Relaxed crystal structures

Co2GaPb (Fm-3m), relaxed in r2SCAN:
{"group": "Fm-3m", "cell": {"a": 6.136}, "sites": [["Co", "8c", 0.25, 0.25, 0.25], ["Ga", "4a", 0, 0, 0], ["Pb", "4b", 0.5, 0.5, 0.5]]}
